Relaxed structures: P6/mmm ZrB2(11-20) on R-3 CaPdF6(01-12)

3 cells of ZrB2(11-20) on 2 of CaPdF6(01-12), with [1-100] along [01-1-1]; the film is strained by +4.1% and −4.9% in the plane and +1.0% along its normal. The learned potential PET-MAD placed the film on the substrate, for up to three pairs of terminations. DFT then relaxed up to 6 Å on each side of the interface, with the rest of the substrate held and the rest of the film rigid, and the same atoms of each slab alone.

The interface (48 B, 10 Ca, 60 F, 10 Pd and 24 Zr atoms), relaxed in r2SCAN+rVV10:
152
Lattice="0 5.7043 0 -10.1161 0 0 0 0 44.8" pbc="T T F"
F -6.681 5.679 7.042
F -1.623 5.679 7.042
F -8.258 3.657 8.034
F -3.2 3.657 8.034
F -9.078 0.579 8.06
F -4.02 0.579 8.06
Pd -7.537 5.327 8.676
Pd -2.479 5.327 8.676
Ca -10.022 2.443 8.803
Ca -4.964 2.443 8.803
F -6.835 1.287 9.319
F -1.777 1.287 9.319
F -6.002 4.363 9.287
F -0.944 4.363 9.287
F -8.384 4.961 10.39
F -3.326 4.961 10.39
F -9.229 2.137 10.833
F -4.171 2.137 10.833
F -6.587 2.762 11.828
F -1.529 2.762 11.828
F -5.749 0.155 11.877
F -0.691 0.155 11.877
Pd -5.058 1.829 12.5
Pd 0 1.829 12.5
Ca -7.587 4.681 12.5
Ca -2.529 4.681 12.5
F -9.428 3.507 13.112
F -4.369 3.507 13.112
F -8.572 0.909 13.16
F -3.514 0.909 13.16
F -5.913 1.52 14.184
F -0.855 1.52 14.184
F -6.732 4.38 14.578
F -1.674 4.38 14.578
F -9.131 4.991 15.603
F -4.073 4.991 15.603
F -8.276 2.394 15.651
F -3.218 2.394 15.651
Ca -5.058 1.219 16.263
Ca 0 1.219 16.263
Pd -7.587 4.071 16.263
Pd -2.529 4.071 16.263
F -6.899 0.045 16.875
F -1.84 0.045 16.875
F -6.043 3.152 16.923
F -0.985 3.152 16.923
F -8.442 3.762 17.947
F -3.384 3.762 17.947
F -9.261 0.919 18.341
F -4.203 0.919 18.341
F -6.602 1.529 19.366
F -1.544 1.529 19.366
F -5.747 4.636 19.413
F -0.689 4.636 19.413
Ca -7.557 3.408 19.932
Ca -2.441 3.382 19.928
Pd -10.081 0.592 20.075
Pd -5.004 0.573 20.056
F -3.313 5.289 20.637
F -9.335 2.249 20.743
F -4.18 2.171 20.756
F -8.395 5.342 20.834
F -0.894 0.45 21.821
F -5.634 0.281 21.94
F -6.745 3.487 22.134
F -1.712 3.678 22.236
Ca -2.99 5.535 22.756
F -4.066 3.659 22.914
Ca -7.663 5.392 22.961
F -9.258 3.839 23.081
Pd -0.587 2.595 23.436
Pd -5.558 2.612 23.48
F -2.107 1.372 24.169
F -7.054 1.578 24.249
F -9.505 1.258 24.336
F -4.469 1.318 24.683
F -6.071 5.105 24.657
F -3.664 4.82 25.314
F -8.35 4.938 25.316
F -1.012 5.082 25.339
Zr -6.12 0.809 26.202
Zr -2.726 0.975 26.3
Zr -9.52 0.832 26.405
B -7.893 4.338 26.572
B -4.308 4.379 26.55
B -1.011 4.383 26.621
B -7.823 2.626 26.722
B -1.04 2.671 26.714
B -4.39 2.706 26.766
B -7.815 5.477 27.997
B -4.392 5.507 27.951
B -1.056 5.486 28.04
B -7.785 1.65 28.1
B -4.44 1.655 28.072
B -1.055 1.671 28.122
Zr -6.109 3.587 28.061
Zr -9.491 3.54 28.169
Zr -2.713 3.56 28.173
Zr -9.476 0.707 29.714
Zr -6.104 0.708 29.672
Zr -2.743 0.716 29.699
B -7.778 2.577 29.727
B -4.433 2.588 29.72
B -1.05 2.576 29.748
B -7.783 4.535 29.685
B -4.429 4.535 29.684
B -1.051 4.557 29.712
B -7.785 1.682 31.3
B -4.429 1.683 31.297
B -1.051 1.681 31.308
Zr -9.477 3.568 31.313
Zr -6.105 3.564 31.295
Zr -2.739 3.569 31.311
B -7.785 5.454 31.285
B -4.426 5.455 31.283
B -1.051 5.458 31.297
Zr -9.479 0.713 32.894
Zr -6.107 0.713 32.894
Zr -2.735 0.713 32.894
B -7.793 2.606 32.894
B -4.421 2.606 32.894
B -1.049 2.606 32.894
B -7.793 4.524 32.894
B -4.421 4.524 32.894
B -1.049 4.524 32.894
B -7.794 1.68 34.477
B -4.422 1.68 34.477
B -1.05 1.68 34.477
Zr -9.479 3.565 34.501
Zr -6.107 3.565 34.501
Zr -2.735 3.565 34.501
B -7.793 5.45 34.478
B -4.421 5.45 34.478
B -1.049 5.45 34.478
Zr -9.479 0.711 36.08
Zr -6.107 0.711 36.08
Zr -2.735 0.711 36.08
B -7.794 2.614 36.116
B -4.421 2.614 36.116
B -1.049 2.614 36.116
B -7.792 4.515 36.115
B -4.42 4.515 36.115
B -1.048 4.515 36.115
B -7.795 1.604 37.587
B -4.423 1.604 37.587
B -1.051 1.604 37.587
B -7.794 5.522 37.588
B -4.422 5.522 37.588
B -1.05 5.522 37.588
Zr -9.479 3.563 37.729
Zr -6.107 3.563 37.729
Zr -2.735 3.563 37.729

The strained slab of P6/mmm ZrB2(11-20) alone (48 B and 24 Zr atoms), relaxed in r2SCAN+rVV10:
72
Lattice="0 5.7043 0 -10.1161 0 0 0 0 25.6" pbc="T T F"
Zr -9.45 0.713 7.15
Zr -6.078 0.713 7.15
Zr -2.706 0.713 7.15
B -7.765 2.66 7.303
B -4.392 2.66 7.303
B -1.02 2.66 7.303
B -7.765 4.468 7.303
B -4.392 4.468 7.303
B -1.02 4.469 7.303
B -7.765 1.655 8.783
B -4.392 1.655 8.783
B -1.02 1.655 8.783
Zr -9.451 3.564 8.794
Zr -6.079 3.564 8.794
Zr -2.706 3.564 8.794
B -7.765 5.474 8.783
B -4.392 5.474 8.783
B -1.02 5.474 8.783
Zr -9.451 0.712 10.411
Zr -6.079 0.712 10.411
Zr -2.706 0.712 10.411
B -7.765 2.591 10.408
B -4.393 2.591 10.408
B -1.02 2.591 10.408
B -7.765 4.538 10.408
B -4.392 4.538 10.408
B -1.02 4.538 10.408
B -7.765 1.681 12.001
B -4.392 1.681 12.001
B -1.02 1.681 12.001
Zr -9.451 3.564 12.011
Zr -6.079 3.564 12.011
Zr -2.706 3.564 12.011
B -7.765 5.448 12.001
B -4.392 5.448 12.001
B -1.02 5.448 12.001
Zr -9.451 0.712 13.596
Zr -6.079 0.712 13.596
Zr -2.706 0.712 13.596
B -7.764 2.606 13.595
B -4.392 2.606 13.595
B -1.02 2.606 13.595
B -7.765 4.524 13.595
B -4.393 4.524 13.595
B -1.02 4.524 13.595
B -7.765 1.679 15.178
B -4.393 1.679 15.178
B -1.021 1.679 15.178
Zr -9.451 3.564 15.202
Zr -6.079 3.564 15.202
Zr -2.707 3.564 15.202
B -7.764 5.45 15.179
B -4.392 5.45 15.179
B -1.02 5.45 15.179
Zr -9.45 0.711 16.781
Zr -6.078 0.711 16.781
Zr -2.706 0.711 16.781
B -7.765 2.613 16.817
B -4.393 2.613 16.817
B -1.021 2.613 16.817
B -7.763 4.514 16.816
B -4.391 4.514 16.816
B -1.019 4.514 16.816
B -7.767 1.603 18.288
B -4.395 1.603 18.288
B -1.023 1.603 18.288
B -7.766 5.521 18.289
B -4.394 5.521 18.289
B -1.022 5.521 18.289
Zr -9.451 3.563 18.43
Zr -6.079 3.563 18.43
Zr -2.707 3.563 18.43
